Relaxed structures from a DFT study of Al(CH3CH(CH2)CH3)3 adsorbed on Al-terminated θ-CuAl2(001) precovered with 1.6 CH3CH(CH2)CH3 per nm²

They can include metastable forms and reference structures, such as a clean host or a free molecule. Learned potentials proposed many of the starting structures, and made any amorphous part.

A slab (Al80C12Cu30H27), relaxed in rev-vdW-DF2 with the first 60 atoms held:
149
Lattice="13.5152 0 0 0 13.5152 0 0 0 27.5" pbc="T T F"
Al 2.275 0.068 6
Al 5.474 0.428 6
Al 13.447 2.275 6
Al 3.131 2.635 6
Al 7.681 2.771 6
Al 10.88 3.131 6
Al 5.338 4.978 6
Al 8.537 5.338 6
Al 13.087 5.474 6
Al 2.771 5.834 6
Al 10.744 7.681 6
Al 0.428 8.041 6
Al 4.978 8.177 6
Al 8.177 8.537 6
Al 2.635 10.384 6
Al 5.834 10.744 6
Al 10.384 10.88 6
Al 0.068 11.24 6
Al 8.041 13.087 6
Al 11.24 13.447 6
Cu 0 0 7.218
Cu 9.461 1.352 7.218
Cu 5.406 2.703 7.218
Cu 1.352 4.055 7.218
Cu 10.812 5.406 7.218
Cu 6.758 6.758 7.218
Cu 2.703 8.109 7.218
Cu 12.164 9.461 7.218
Cu 8.109 10.812 7.218
Cu 4.055 12.164 7.218
Al 3.987 0.924 8.435
Al 7.186 1.284 8.435
Al 11.736 1.419 8.435
Al 1.419 1.779 8.435
Al 9.393 3.627 8.435
Al 12.591 3.987 8.435
Al 3.627 4.122 8.435
Al 6.826 4.482 8.435
Al 1.284 6.33 8.435
Al 4.482 6.69 8.435
Al 9.033 6.826 8.435
Al 12.232 7.186 8.435
Al 6.69 9.033 8.435
Al 9.889 9.393 8.435
Al 0.924 9.529 8.435
Al 4.122 9.889 8.435
Al 12.096 11.736 8.435
Al 1.779 12.096 8.435
Al 6.33 12.232 8.435
Al 9.529 12.591 8.435
Cu 0 0 9.653
Cu 9.461 1.352 9.653
Cu 5.406 2.703 9.653
Cu 1.352 4.055 9.653
Cu 10.812 5.406 9.653
Cu 6.758 6.758 9.653
Cu 2.703 8.109 9.653
Cu 12.164 9.461 9.653
Cu 8.109 10.812 9.653
Cu 4.055 12.164 9.653
Al 2.287 0.091 10.809
Al 5.504 0.439 10.779
Al 13.428 2.306 10.782
Al 3.131 2.629 10.82
Al 10.906 3.139 10.764
Al 5.328 4.98 10.805
Al 8.539 5.301 10.822
Al 2.79 5.825 10.804
Al 10.72 7.706 10.764
Al 0.398 7.984 10.787
Al 4.997 8.212 10.798
Al 8.208 8.553 10.77
Al 2.622 10.398 10.813
Al 0.081 11.239 10.804
Al 8.022 13.11 10.764
Al 11.219 13.421 10.821
Al 7.669 2.724 10.897
Al 13.064 5.412 10.91
Al 5.851 10.76 10.852
Al 10.359 10.843 10.895
Cu 13.507 0.028 12.121
Cu 9.447 1.369 12.136
Cu 10.829 5.417 12.14
Cu 6.788 6.766 12.115
Cu 2.711 8.119 12.117
Cu 12.122 9.484 12.136
Cu 8.124 10.814 12.149
Cu 4.079 12.166 12.134
Cu 5.438 2.688 12.151
Cu 1.324 4.057 12.152
Al 11.81 1.698 12.96
Al 6.908 4.492 13.049
Al 1.228 6.381 13.038
Al 9.131 7.109 12.956
Al 12.033 11.799 13.048
Al 6.439 12.525 12.968
Al 3.962 0.936 13.078
Al 1.466 1.777 13.074
Al 9.414 3.659 13.069
Al 3.645 4.169 13.079
Al 4.495 6.659 13.071
Al 12.245 7.228 13.059
Al 6.698 9.037 13.085
Al 0.921 9.576 13.057
Al 4.202 9.865 13.073
Al 1.773 12.074 13.082
Al 9.531 12.634 13.067
Al 7.286 1.53 13.599
Al 12.658 4.224 13.588
Al 9.958 9.642 13.595
H 13.322 1.83 15.602
C 7.365 1.992 15.579
C 12.86 4.654 15.567
H 7.869 8.351 15.606
C 10.188 10.037 15.578
H 5.381 13.451 15.634
H 10.857 2.62 15.673
H 6.692 2.862 15.705
H 0.387 5.002 15.695
H 10.179 7.184 15.69
H 11.278 10.165 15.726
H 9.748 11.037 15.745
H 7.859 12.694 15.67
H 8.385 2.377 15.764
H 12.225 5.54 15.752
C 13.49 2.384 16.544
C 8.129 8.884 16.54
H 7.603 9.851 16.533
C 5.573 0.477 16.578
H 4.879 1.331 16.623
H 1.032 2.694 16.567
C 11.088 3.152 16.613
C 12.553 3.59 16.638
C 10.369 7.724 16.636
C 9.644 9.071 16.647
C 7.989 13.263 16.608
H 9.041 0.076 16.659
C 7.03 0.939 16.652
H 10.409 4.018 16.684
H 11.458 7.855 16.733
H 13.324 1.677 17.372
H 10.856 2.467 17.445
H 7.736 8.283 17.375
H 7.808 12.566 17.443
H 5.325 13.307 17.404
H 10.029 7.076 17.459
H 7.164 1.426 17.64
H 12.733 4.061 17.626
H 9.842 9.535 17.635

A slab (Al80C12Cu30H27), relaxed in rev-vdW-DF2 with the first 60 atoms held:
149
Lattice="13.5152 0 0 0 13.5152 0 0 0 27.5" pbc="T T F"
Al 2.275 0.068 6
Al 5.474 0.428 6
Al 13.447 2.275 6
Al 3.131 2.635 6
Al 7.681 2.771 6
Al 10.88 3.131 6
Al 5.338 4.978 6
Al 8.537 5.338 6
Al 13.087 5.474 6
Al 2.771 5.834 6
Al 10.744 7.681 6
Al 0.428 8.041 6
Al 4.978 8.177 6
Al 8.177 8.537 6
Al 2.635 10.384 6
Al 5.834 10.744 6
Al 10.384 10.88 6
Al 0.068 11.24 6
Al 8.041 13.087 6
Al 11.24 13.447 6
Cu 0 0 7.218
Cu 9.461 1.352 7.218
Cu 5.406 2.703 7.218
Cu 1.352 4.055 7.218
Cu 10.812 5.406 7.218
Cu 6.758 6.758 7.218
Cu 2.703 8.109 7.218
Cu 12.164 9.461 7.218
Cu 8.109 10.812 7.218
Cu 4.055 12.164 7.218
Al 3.987 0.924 8.435
Al 7.186 1.284 8.435
Al 11.736 1.419 8.435
Al 1.419 1.779 8.435
Al 9.393 3.627 8.435
Al 12.591 3.987 8.435
Al 3.627 4.122 8.435
Al 6.826 4.482 8.435
Al 1.284 6.33 8.435
Al 4.482 6.69 8.435
Al 9.033 6.826 8.435
Al 12.232 7.186 8.435
Al 6.69 9.033 8.435
Al 9.889 9.393 8.435
Al 0.924 9.529 8.435
Al 4.122 9.889 8.435
Al 12.096 11.736 8.435
Al 1.779 12.096 8.435
Al 6.33 12.232 8.435
Al 9.529 12.591 8.435
Cu 0 0 9.653
Cu 9.461 1.352 9.653
Cu 5.406 2.703 9.653
Cu 1.352 4.055 9.653
Cu 10.812 5.406 9.653
Cu 6.758 6.758 9.653
Cu 2.703 8.109 9.653
Cu 12.164 9.461 9.653
Cu 8.109 10.812 9.653
Cu 4.055 12.164 9.653
Al 2.285 0.09 10.812
Al 5.503 0.44 10.781
Al 13.429 2.303 10.787
Al 3.126 2.627 10.823
Al 10.908 3.138 10.773
Al 5.323 4.981 10.801
Al 8.537 5.306 10.824
Al 2.788 5.827 10.804
Al 10.714 7.708 10.773
Al 0.399 7.986 10.788
Al 5 8.212 10.802
Al 8.204 8.552 10.781
Al 2.625 10.399 10.815
Al 0.082 11.238 10.805
Al 8.024 13.111 10.763
Al 11.222 13.425 10.822
Al 7.668 2.726 10.896
Al 13.066 5.418 10.898
Al 5.854 10.76 10.856
Al 10.362 10.852 10.889
Cu 13.509 0.019 12.121
Cu 9.446 1.372 12.137
Cu 5.431 2.687 12.15
Cu 1.324 4.059 12.147
Cu 10.821 5.421 12.135
Cu 6.783 6.766 12.113
Cu 2.714 8.121 12.118
Cu 12.127 9.483 12.134
Cu 8.125 10.821 12.144
Cu 4.085 12.167 12.137
Al 11.813 1.675 12.976
Al 6.899 4.494 13.044
Al 1.228 6.383 13.039
Al 9.118 7.089 12.99
Al 6.445 12.534 12.97
Al 3.942 0.94 13.075
Al 1.44 1.784 13.094
Al 9.404 3.662 13.064
Al 3.639 4.168 13.081
Al 4.491 6.655 13.07
Al 12.243 7.221 13.053
Al 6.726 9.031 13.11
Al 0.927 9.58 13.054
Al 4.221 9.86 13.071
Al 12.039 11.795 13.057
Al 1.78 12.074 13.086
Al 9.539 12.638 13.069
Al 12.643 4.239 13.545
Al 7.285 1.541 13.602
Al 9.962 9.643 13.557
C 12.894 4.474 15.539
H 12.17 8.255 15.539
C 10.046 10.025 15.541
H 12.082 10.774 15.497
C 7.344 2.027 15.578
H 10.782 2.667 15.616
H 5.373 13.472 15.629
H 6.665 2.894 15.687
H 0.392 4.899 15.665
H 9.432 10.93 15.7
H 7.86 12.742 15.693
H 8.359 2.421 15.77
H 13.261 2.356 15.824
H 12.192 5.239 15.922
H 9.505 9.201 16.046
C 11.424 10.206 16.196
C 12.768 3.187 16.374
C 12.099 8.86 16.46
C 5.551 0.51 16.569
H 4.85 1.36 16.596
C 11.304 2.799 16.58
C 7.973 13.316 16.631
H 9.019 0.141 16.692
C 7.003 0.983 16.656
H 13.12 8.985 16.854
H 11.208 1.856 17.142
H 10.771 3.588 17.139
H 11.517 8.274 17.192
H 10.924 12.029 17.288
H 5.297 13.347 17.399
C 11.341 11.03 17.486
H 7.79 12.62 17.465
H 7.122 1.479 17.64
H 1.035 3.55 17.585
C 13.482 3.321 17.724
H 12.334 11.158 17.946
H 10.686 10.532 18.219
H 13.405 2.394 18.314
H 13.037 4.138 18.315

A slab (Al80C12Cu30H27), relaxed in rev-vdW-DF2 with the first 60 atoms held:
149
Lattice="13.5152 0 0 0 13.5152 0 0 0 27.5" pbc="T T F"
Al 2.275 0.068 6
Al 5.474 0.428 6
Al 13.447 2.275 6
Al 3.131 2.635 6
Al 7.681 2.771 6
Al 10.88 3.131 6
Al 5.338 4.978 6
Al 8.537 5.338 6
Al 13.087 5.474 6
Al 2.771 5.834 6
Al 10.744 7.681 6
Al 0.428 8.041 6
Al 4.978 8.177 6
Al 8.177 8.537 6
Al 2.635 10.384 6
Al 5.834 10.744 6
Al 10.384 10.88 6
Al 0.068 11.24 6
Al 8.041 13.087 6
Al 11.24 13.447 6
Cu 0 0 7.218
Cu 9.461 1.352 7.218
Cu 5.406 2.703 7.218
Cu 1.352 4.055 7.218
Cu 10.812 5.406 7.218
Cu 6.758 6.758 7.218
Cu 2.703 8.109 7.218
Cu 12.164 9.461 7.218
Cu 8.109 10.812 7.218
Cu 4.055 12.164 7.218
Al 3.987 0.924 8.435
Al 7.186 1.284 8.435
Al 11.736 1.419 8.435
Al 1.419 1.779 8.435
Al 9.393 3.627 8.435
Al 12.591 3.987 8.435
Al 3.627 4.122 8.435
Al 6.826 4.482 8.435
Al 1.284 6.33 8.435
Al 4.482 6.69 8.435
Al 9.033 6.826 8.435
Al 12.232 7.186 8.435
Al 6.69 9.033 8.435
Al 9.889 9.393 8.435
Al 0.924 9.529 8.435
Al 4.122 9.889 8.435
Al 12.096 11.736 8.435
Al 1.779 12.096 8.435
Al 6.33 12.232 8.435
Al 9.529 12.591 8.435
Cu 0 0 9.653
Cu 9.461 1.352 9.653
Cu 5.406 2.703 9.653
Cu 1.352 4.055 9.653
Cu 10.812 5.406 9.653
Cu 6.758 6.758 9.653
Cu 2.703 8.109 9.653
Cu 12.164 9.461 9.653
Cu 8.109 10.812 9.653
Cu 4.055 12.164 9.653
Al 5.497 0.423 10.791
Al 13.427 2.299 10.762
Al 7.687 2.789 10.807
Al 10.911 3.139 10.776
Al 5.305 4.974 10.783
Al 8.537 5.322 10.81
Al 2.787 5.808 10.766
Al 10.732 7.682 10.806
Al 0.42 8 10.816
Al 4.973 8.17 10.846
Al 8.19 8.532 10.81
Al 2.614 10.412 10.775
Al 5.818 10.721 10.81
Al 10.399 10.913 10.802
Al 0.102 11.248 10.774
Al 8.034 13.094 10.812
Al 2.267 0.064 10.864
Al 3.125 2.659 10.873
Al 13.081 5.421 10.901
Al 11.256 13.463 10.853
Cu 9.49 1.355 12.131
Cu 5.382 2.728 12.141
Cu 6.728 6.749 12.132
Cu 2.706 8.12 12.115
Cu 12.188 9.468 12.116
Cu 8.107 10.813 12.126
Cu 4.015 12.166 12.133
Cu 0.013 13.502 12.14
Cu 1.353 4.062 12.159
Cu 10.844 5.396 12.153
Al 3.93 0.942 13.014
Al 11.842 1.71 12.978
Al 1.413 1.785 13.039
Al 4.366 6.414 12.982
Al 1.02 9.79 12.972
Al 7.192 1.251 13.067
Al 9.369 3.639 13.067
Al 6.874 4.463 13.062
Al 1.297 6.352 13.064
Al 9.028 6.87 13.066
Al 12.316 7.199 13.056
Al 6.622 9.05 13.075
Al 9.893 9.351 13.07
Al 4.134 9.896 13.083
Al 12.089 11.74 13.079
Al 6.329 12.285 13.07
Al 9.595 12.57 13.079
Al 3.537 3.852 13.587
Al 12.678 4.255 13.596
Al 1.846 12.358 13.572
H 13.282 0.383 15.549
H 5.69 2.277 15.485
H 10.558 5.876 15.498
H 10.323 3.305 15.555
C 3.235 3.709 15.593
C 12.986 4.39 15.599
H 5.866 4.862 15.553
H 13.136 11.308 15.617
C 2.235 12.491 15.564
H 2.858 11.592 15.745
H 2.911 13.354 15.71
H 2.558 2.851 15.761
H 0.054 3.474 15.812
H 2.628 4.611 15.807
H 0.166 5.233 15.769
C 0.304 0.331 16.512
C 5.187 2.329 16.467
C 10.865 3.305 16.52
C 5.326 4.842 16.519
C 11.066 5.814 16.476
H 0.957 1.217 16.581
H 4.53 1.448 16.553
H 11.397 2.344 16.595
C 4.396 3.631 16.598
C 11.826 4.492 16.604
H 4.769 5.79 16.6
H 11.745 6.679 16.555
H 0.765 10.39 16.621
C 0.194 11.331 16.563
C 1.113 12.552 16.613
H 5.964 2.249 17.244
H 13.071 0.401 17.317
H 10.106 3.346 17.317
H 6.087 4.818 17.315
H 10.296 5.913 17.257
H 12.979 11.344 17.386
H 3.948 3.637 17.613
H 12.272 4.471 17.619
H 1.596 12.549 17.612

A slab (Al80C12Cu30H27), relaxed in rev-vdW-DF2 with the first 60 atoms held:
149
Lattice="13.5152 0 0 0 13.5152 0 0 0 27.5" pbc="T T F"
Al 2.275 0.068 6
Al 5.474 0.428 6
Al 13.447 2.275 6
Al 3.131 2.635 6
Al 7.681 2.771 6
Al 10.88 3.131 6
Al 5.338 4.978 6
Al 8.537 5.338 6
Al 13.087 5.474 6
Al 2.771 5.834 6
Al 10.744 7.681 6
Al 0.428 8.041 6
Al 4.978 8.177 6
Al 8.177 8.537 6
Al 2.635 10.384 6
Al 5.834 10.744 6
Al 10.384 10.88 6
Al 0.068 11.24 6
Al 8.041 13.087 6
Al 11.24 13.447 6
Cu 0 0 7.218
Cu 9.461 1.352 7.218
Cu 5.406 2.703 7.218
Cu 1.352 4.055 7.218
Cu 10.812 5.406 7.218
Cu 6.758 6.758 7.218
Cu 2.703 8.109 7.218
Cu 12.164 9.461 7.218
Cu 8.109 10.812 7.218
Cu 4.055 12.164 7.218
Al 3.987 0.924 8.435
Al 7.186 1.284 8.435
Al 11.736 1.419 8.435
Al 1.419 1.779 8.435
Al 9.393 3.627 8.435
Al 12.591 3.987 8.435
Al 3.627 4.122 8.435
Al 6.826 4.482 8.435
Al 1.284 6.33 8.435
Al 4.482 6.69 8.435
Al 9.033 6.826 8.435
Al 12.232 7.186 8.435
Al 6.69 9.033 8.435
Al 9.889 9.393 8.435
Al 0.924 9.529 8.435
Al 4.122 9.889 8.435
Al 12.096 11.736 8.435
Al 1.779 12.096 8.435
Al 6.33 12.232 8.435
Al 9.529 12.591 8.435
Cu 0 0 9.653
Cu 9.461 1.352 9.653
Cu 5.406 2.703 9.653
Cu 1.352 4.055 9.653
Cu 10.812 5.406 9.653
Cu 6.758 6.758 9.653
Cu 2.703 8.109 9.653
Cu 12.164 9.461 9.653
Cu 8.109 10.812 9.653
Cu 4.055 12.164 9.653
Al 2.284 0.089 10.812
Al 5.504 0.439 10.781
Al 13.428 2.303 10.786
Al 3.125 2.626 10.821
Al 10.907 3.137 10.776
Al 5.322 4.982 10.799
Al 8.536 5.305 10.823
Al 2.787 5.827 10.804
Al 10.713 7.707 10.773
Al 0.399 7.985 10.787
Al 4.999 8.211 10.802
Al 8.204 8.552 10.781
Al 2.624 10.398 10.815
Al 0.081 11.238 10.806
Al 8.025 13.112 10.764
Al 11.222 13.428 10.825
Al 7.666 2.725 10.896
Al 13.065 5.417 10.898
Al 5.853 10.758 10.854
Al 10.363 10.853 10.888
Cu 13.508 0.018 12.121
Cu 9.446 1.373 12.14
Cu 5.427 2.687 12.147
Cu 1.324 4.06 12.145
Cu 10.821 5.417 12.136
Cu 6.782 6.765 12.113
Cu 2.713 8.121 12.119
Cu 12.125 9.482 12.134
Cu 8.125 10.819 12.142
Cu 4.083 12.166 12.136
Al 11.816 1.678 12.982
Al 6.89 4.494 13.046
Al 1.227 6.382 13.039
Al 9.117 7.084 12.99
Al 6.443 12.526 12.966
Al 3.937 0.94 13.07
Al 1.435 1.785 13.094
Al 9.393 3.664 13.061
Al 3.639 4.168 13.079
Al 4.491 6.655 13.07
Al 12.242 7.221 13.051
Al 6.726 9.031 13.109
Al 0.925 9.578 13.055
Al 4.221 9.86 13.071
Al 12.038 11.793 13.059
Al 1.779 12.072 13.085
Al 9.538 12.637 13.07
Al 12.65 4.244 13.55
Al 7.274 1.534 13.596
Al 9.957 9.639 13.554
H 10.612 2.909 15.55
C 12.894 4.497 15.542
H 12.12 8.211 15.545
C 10.028 10.018 15.539
H 12.078 10.731 15.515
C 7.302 2.005 15.576
H 5.312 13.466 15.591
H 6.62 2.871 15.679
H 0.438 4.79 15.674
H 9.43 10.934 15.694
H 7.787 12.707 15.677
H 8.313 2.396 15.787
H 13.022 2.37 15.927
H 12.294 5.359 15.891
H 9.466 9.204 16.038
C 11.403 10.172 16.206
C 12.587 3.269 16.415
C 5.486 0.494 16.538
C 11.08 3.044 16.541
C 12.051 8.812 16.47
C 6.942 0.953 16.642
H 4.792 1.349 16.567
C 7.9 13.277 16.617
H 8.95 0.093 16.684
H 13.07 8.914 16.875
H 10.597 3.913 17.021
H 10.85 2.148 17.14
H 11.451 8.234 17.192
H 10.924 11.998 17.302
H 7.707 12.581 17.448
H 5.219 13.325 17.36
C 11.322 10.991 17.499
H 7.056 1.441 17.631
H 0.804 3.509 17.725
C 13.227 3.391 17.802
H 12.313 11.099 17.97
H 10.651 10.5 18.223
H 12.831 4.272 18.333
H 13.022 2.502 18.42

A slab (Al81C24Cu30H54), relaxed in rev-vdW-DF2 with the first 60 atoms held:
189
Lattice="13.5152 0 0 0 13.5152 0 0 0 30" pbc="T T F"
Al 2.275 0.068 6
Al 5.474 0.428 6
Al 13.447 2.275 6
Al 3.131 2.635 6
Al 7.681 2.771 6
Al 10.88 3.131 6
Al 5.338 4.978 6
Al 8.537 5.338 6
Al 13.087 5.474 6
Al 2.771 5.834 6
Al 10.744 7.681 6
Al 0.428 8.041 6
Al 4.978 8.177 6
Al 8.177 8.537 6
Al 2.635 10.384 6
Al 5.834 10.744 6
Al 10.384 10.88 6
Al 0.068 11.24 6
Al 8.041 13.087 6
Al 11.24 13.447 6
Cu 0 0 7.218
Cu 9.461 1.352 7.218
Cu 5.406 2.703 7.218
Cu 1.352 4.055 7.218
Cu 10.812 5.406 7.218
Cu 6.758 6.758 7.218
Cu 2.703 8.109 7.218
Cu 12.164 9.461 7.218
Cu 8.109 10.812 7.218
Cu 4.055 12.164 7.218
Al 3.987 0.924 8.435
Al 7.186 1.284 8.435
Al 11.736 1.419 8.435
Al 1.419 1.779 8.435
Al 9.393 3.627 8.435
Al 12.591 3.987 8.435
Al 3.627 4.122 8.435
Al 6.826 4.482 8.435
Al 1.284 6.33 8.435
Al 4.482 6.69 8.435
Al 9.033 6.826 8.435
Al 12.232 7.186 8.435
Al 6.69 9.033 8.435
Al 9.889 9.393 8.435
Al 0.924 9.529 8.435
Al 4.122 9.889 8.435
Al 12.096 11.736 8.435
Al 1.779 12.096 8.435
Al 6.33 12.232 8.435
Al 9.529 12.591 8.435
Cu 0 0 9.653
Cu 9.461 1.352 9.653
Cu 5.406 2.703 9.653
Cu 1.352 4.055 9.653
Cu 10.812 5.406 9.653
Cu 6.758 6.758 9.653
Cu 2.703 8.109 9.653
Cu 12.164 9.461 9.653
Cu 8.109 10.812 9.653
Cu 4.055 12.164 9.653
Al 8.524 5.275 10.736
Al 2.261 0.082 10.826
Al 5.474 0.413 10.841
Al 3.116 2.607 10.769
Al 7.693 2.756 10.812
Al 10.892 3.107 10.846
Al 5.341 4.971 10.837
Al 13.107 5.511 10.774
Al 2.795 5.814 10.802
Al 10.706 7.686 10.783
Al 4.958 8.236 10.781
Al 2.603 10.391 10.754
Al 0.085 11.217 10.81
Al 8.004 13.076 10.789
Al 11.224 13.39 10.755
Al 13.482 2.246 10.872
Al 0.432 8.08 10.882
Al 8.155 8.55 10.89
Al 5.826 10.816 10.909
Al 10.358 10.848 10.855
Cu 9.453 1.403 12.123
Cu 5.436 2.697 12.125
Cu 1.37 4 12.133
Cu 10.8 5.326 12.107
Cu 6.739 6.756 12.127
Cu 2.647 8.092 12.133
Cu 12.223 9.461 12.126
Cu 4.033 12.211 12.118
Cu 0.037 13.491 12.133
Cu 8.037 10.793 12.315
Al 3.757 1.035 12.998
Al 7.154 1.088 12.996
Al 11.741 1.391 13.013
Al 12.596 3.918 13.024
Al 7.094 4.398 12.998
Al 12.241 7.121 13.032
Al 12.015 11.753 13.048
Al 1.718 11.863 13.019
Al 3.645 4.106 13.089
Al 1.218 6.286 13.059
Al 4.441 6.618 13.059
Al 9.023 6.689 13.06
Al 6.367 9.029 13.053
Al 10.005 9.183 13.088
Al 3.91 9.94 13.123
Al 9.554 12.645 13.057
Al 1.196 1.821 13.538
Al 6.135 12.158 13.539
Al 9.642 3.554 13.589
Al 0.855 9.285 13.563
Al 8.303 10.229 14.878
H 7.28 7.8 15.093
H 4.745 0.585 15.296
C 0.773 1.755 15.517
H 10.539 5.95 15.532
H 12.864 8.562 15.523
C 0.26 9.191 15.505
H 4.712 11.443 15.533
C 5.596 12.105 15.506
H 13.289 1.288 15.608
H 10.947 2.702 15.644
C 9.941 3.152 15.562
H 2.771 3.696 15.572
H 11.202 11.224 15.624
H 9.062 12.625 15.62
H 0.272 3.85 15.736
H 2.238 7.132 15.711
H 13.42 10.229 15.671
H 7.209 0.829 15.821
H 9.229 2.327 15.766
H 8.064 5.309 15.849
C 7.42 8.64 15.802
H 3.053 9.563 15.866
H 1.481 1.03 15.967
H 5.27 6.882 15.991
C 9.128 11.617 16.081
C 5.217 13.478 16.096
H 5.409 9.362 16.154
H 6.34 11.635 16.171
C 0.808 3.066 16.316
H 11.809 5.035 16.381
H 8.274 8.299 16.428
C 2.243 3.55 16.532
C 10.769 5.392 16.459
H 0.709 6.66 16.503
C 10.576 11.363 16.532
C 6.437 0.73 16.603
C 9.788 4.232 16.649
C 1.59 7.317 16.589
C 1.182 8.788 16.661
C 6.164 8.757 16.688
H 11.087 13.481 16.666
C 8.355 4.752 16.758
H 10.416 9.191 16.782
C 2.405 9.699 16.752
H 2.111 10.76 16.789
H 3.247 12.875 16.823
H 6.161 1.744 16.935
H 7.633 3.93 16.888
C 5.545 7.376 16.939
H 8.487 11.69 16.981
H 2.816 2.805 17.109
H 2.276 4.506 17.075
C 4.173 13.328 17.208
H 10.715 6.106 17.298
C 11.14 12.571 17.286
C 10.695 10.085 17.366
H 6.899 0.204 17.456
H 12.558 2.61 17.526
H 6.258 6.718 17.461
H 2.157 7.013 17.483
H 10.036 3.755 17.62
H 8.249 5.439 17.613
H 4.636 7.451 17.556
H 0.608 8.917 17.603
H 3.014 9.48 17.643
H 12.193 12.414 17.572
H 3.917 0.788 17.653
C 0.09 2.921 17.664
H 11.726 9.936 17.722
H 6.9 10.443 17.888
C 6.467 9.441 18.022
H 4.559 12.677 18.011
H 0.095 3.869 18.228
H 10.033 10.132 18.248
H 10.562 12.76 18.206
H 0.588 2.155 18.281
H 7.189 8.842 18.604
H 5.554 9.551 18.628

A slab (Al81C24Cu30H54), relaxed in rev-vdW-DF2 with the first 60 atoms held:
189
Lattice="13.5152 0 0 0 13.5152 0 0 0 30" pbc="T T F"
Al 2.275 0.068 6
Al 5.474 0.428 6
Al 13.447 2.275 6
Al 3.131 2.635 6
Al 7.681 2.771 6
Al 10.88 3.131 6
Al 5.338 4.978 6
Al 8.537 5.338 6
Al 13.087 5.474 6
Al 2.771 5.834 6
Al 10.744 7.681 6
Al 0.428 8.041 6
Al 4.978 8.177 6
Al 8.177 8.537 6
Al 2.635 10.384 6
Al 5.834 10.744 6
Al 10.384 10.88 6
Al 0.068 11.24 6
Al 8.041 13.087 6
Al 11.24 13.447 6
Cu 0 0 7.218
Cu 9.461 1.352 7.218
Cu 5.406 2.703 7.218
Cu 1.352 4.055 7.218
Cu 10.812 5.406 7.218
Cu 6.758 6.758 7.218
Cu 2.703 8.109 7.218
Cu 12.164 9.461 7.218
Cu 8.109 10.812 7.218
Cu 4.055 12.164 7.218
Al 3.987 0.924 8.435
Al 7.186 1.284 8.435
Al 11.736 1.419 8.435
Al 1.419 1.779 8.435
Al 9.393 3.627 8.435
Al 12.591 3.987 8.435
Al 3.627 4.122 8.435
Al 6.826 4.482 8.435
Al 1.284 6.33 8.435
Al 4.482 6.69 8.435
Al 9.033 6.826 8.435
Al 12.232 7.186 8.435
Al 6.69 9.033 8.435
Al 9.889 9.393 8.435
Al 0.924 9.529 8.435
Al 4.122 9.889 8.435
Al 12.096 11.736 8.435
Al 1.779 12.096 8.435
Al 6.33 12.232 8.435
Al 9.529 12.591 8.435
Cu 0 0 9.653
Cu 9.461 1.352 9.653
Cu 5.406 2.703 9.653
Cu 1.352 4.055 9.653
Cu 10.812 5.406 9.653
Cu 6.758 6.758 9.653
Cu 2.703 8.109 9.653
Cu 12.164 9.461 9.653
Cu 8.109 10.812 9.653
Cu 4.055 12.164 9.653
Al 5.488 0.4 10.797
Al 13.427 2.29 10.791
Al 3.11 2.599 10.793
Al 7.705 2.809 10.815
Al 10.911 3.128 10.776
Al 5.337 4.978 10.809
Al 2.804 5.82 10.78
Al 10.71 7.673 10.793
Al 5 8.205 10.794
Al 8.196 8.525 10.79
Al 2.58 10.386 10.777
Al 0.063 11.218 10.771
Al 8.026 13.074 10.798
Al 11.241 13.421 10.823
Al 2.262 0.049 10.855
Al 8.573 5.382 10.904
Al 13.071 5.453 10.869
Al 0.418 8.045 10.863
Al 5.839 10.771 10.852
Al 10.375 10.855 10.858
Cu 13.507 0.004 12.12
Cu 9.464 1.316 12.115
Cu 5.406 2.68 12.106
Cu 1.323 4.045 12.117
Cu 10.822 5.379 12.149
Cu 6.796 6.731 12.149
Cu 2.671 8.114 12.11
Cu 12.172 9.446 12.144
Cu 8.065 10.847 12.185
Cu 4.032 12.157 12.156
Al 3.889 0.959 13.044
Al 7.113 1.023 12.955
Al 11.802 1.645 12.998
Al 1.238 6.328 13.007
Al 9.795 9.16 13.019
Al 4.147 9.823 13.003
Al 1.637 11.817 12.989
Al 1.401 1.792 13.109
Al 9.406 3.571 13.087
Al 3.634 4.162 13.056
Al 6.902 4.406 13.052
Al 4.473 6.662 13.081
Al 12.23 7.17 13.057
Al 6.654 9 13.054
Al 12.139 11.71 13.117
Al 9.649 12.544 13.059
Al 12.67 4.211 13.545
Al 8.979 6.588 13.535
Al 6.127 11.942 13.522
Al 0.821 9.252 13.551
H 4.044 10.534 15.186
H 5.871 3.307 15.316
Al 6.73 0.225 15.517
C 13.024 4.408 15.53
C 9.168 6.252 15.515
H 1.824 7.998 15.524
C 1.045 8.785 15.508
H 3.326 12.893 15.544
H 0.603 4.565 15.593
H 10.191 5.838 15.595
H 7.167 8.199 15.595
H 6.564 10.754 15.639
H 9.419 11.903 15.638
H 12.052 9.975 15.694
C 5.862 11.609 15.685
H 4.383 1.31 15.793
H 10.531 3.198 15.76
H 8.492 5.441 15.841
H 12.777 7.591 15.779
H 9.061 1.002 15.907
H 12.862 2.274 15.89
H 12.563 5.333 15.923
H 11.244 0.054 16.001
H 1.509 9.672 15.984
H 9.616 8.297 16.055
C 4.452 11.09 16.063
H 3.54 3.534 16.189
C 5.355 1.455 16.301
C 8.505 0.201 16.435
C 5.648 2.966 16.351
C 12.62 3.221 16.421
C 13.357 8.349 16.352
C 3.447 12.191 16.384
C 9.029 7.448 16.465
C 7.576 7.901 16.579
C 12.43 9.53 16.631
H 2.459 11.755 16.601
H 6.226 12.099 16.623
C 9.43 12.494 16.582
C 11.117 3.231 16.698
H 7.796 2.894 16.803
C 4.416 3.746 16.826
H 4.593 4.835 16.808
C 10.877 12.935 16.825
H 5.164 9.217 16.938
H 11.556 12.075 16.921
H 6.938 7.082 16.956
C 6.862 3.303 17.218
H 10.83 4.154 17.229
H 11.562 9.233 17.239
C 4.535 10.076 17.209
H 12.976 10.316 17.181
H 5.187 1.102 17.341
H 10.808 2.372 17.311
H 6.99 4.393 17.31
H 7.472 8.757 17.263
H 3.76 12.769 17.269
H 8.317 0.617 17.446
H 0.921 6.807 17.463
H 3.534 9.697 17.467
H 0.975 3.167 17.551
H 7.952 11.189 17.559
C 13.406 3.217 17.738
C 0.289 7.687 17.661
C 8.976 11.561 17.709
H 10.942 0.01 17.755
H 10.646 6.815 17.792
H 9.64 10.687 17.791
H 4.151 3.459 17.858
C 9.59 7.118 17.854
H 4.964 10.543 18.111
H 6.738 2.895 18.236
H 13.205 4.138 18.309
H 9.029 6.283 18.307
H 12.944 7.361 18.267
H 0.877 8.398 18.266
H 13.127 2.357 18.369
H 9.52 7.982 18.536
H 9 12.094 18.674
